Relaxed crystal structures

RbFeBr3 (I4/mmm), relaxed in r2SCAN:
{"group": "I4/mmm", "cell": {"a": 16.045, "c": 6.255}, "sites": [["Rb", "8i", 0.2963, 0, 0], ["Fe", "8f", 0.25, 0.25, 0.25], ["Br", "8h", 0.1583, 0.1583, 0], ["Br", "16l", 0.3781, 0.2121, 0]]}

RbFeIBr2 (Cm), relaxed in r2SCAN:
{"group": "Cm", "cell": {"a": 17.322, "b": 16.31, "c": 6.347, "beta": 110.95}, "sites": [["Rb", "2a", 0, 0, 0], ["Rb", "2a", 0.3911, 0, 0.363], ["Rb", "4b", 0.1955, 0.1945, 0.6801], ["Fe", "4b", 0.4462, 0.25, 0.1724], ["Fe", "4b", 0.4457, 0.25, 0.6866], ["I", "4b", 0.0475, 0.3516, 0.5359], ["I", "4b", 0.3425, 0.3527, 0.8212], ["Br", "4b", 0.071, 0.2109, 0.0608], ["Br", "4b", 0.3227, 0.2119, 0.2995], ["Br", "4b", 0.4031, 0.1237, 0.8796], ["Br", "4b", 0.487, 0.3742, 0.4775]]}

TlFeBr3 (Immm), relaxed in r2SCAN:
{"group": "Immm", "cell": {"a": 6.234, "b": 15.267, "c": 15.679}, "sites": [["Tl", "4g", 0, 0.2691, 0], ["Tl", "4i", 0, 0, 0.316], ["Fe", "8k", 0.25, 0.25, 0.25], ["Br", "8l", 0, 0.1388, 0.1668], ["Br", "8l", 0, 0.2316, 0.381], ["Br", "8l", 0, 0.3764, 0.1916]]}

CsFeBr2F (I4/mmm), relaxed in r2SCAN:
{"group": "I4/mmm", "cell": {"a": 16.15, "c": 6.043}, "sites": [["Cs", "8i", 0.2642, 0, 0], ["Fe", "8f", 0.25, 0.25, 0.25], ["F", "8h", 0.1909, 0.1909, 0], ["Br", "16l", 0.3812, 0.2208, 0]]}

RbFeBr2F (I4/mmm), relaxed in r2SCAN:
{"group": "I4/mmm", "cell": {"a": 15.702, "c": 5.929}, "sites": [["Rb", "8i", 0.2642, 0, 0], ["Fe", "8f", 0.25, 0.25, 0.25], ["F", "8h", 0.1877, 0.1877, 0], ["Br", "16l", 0.3849, 0.2192, 0]]}

TlFeBr2F (I4/mmm), relaxed in r2SCAN:
{"group": "I4/mmm", "cell": {"a": 15.565, "c": 5.837}, "sites": [["Tl", "8i", 0.2726, 0, 0], ["Fe", "8f", 0.25, 0.25, 0.25], ["F", "8h", 0.1873, 0.1873, 0], ["Br", "16l", 0.3868, 0.2175, 0]]}
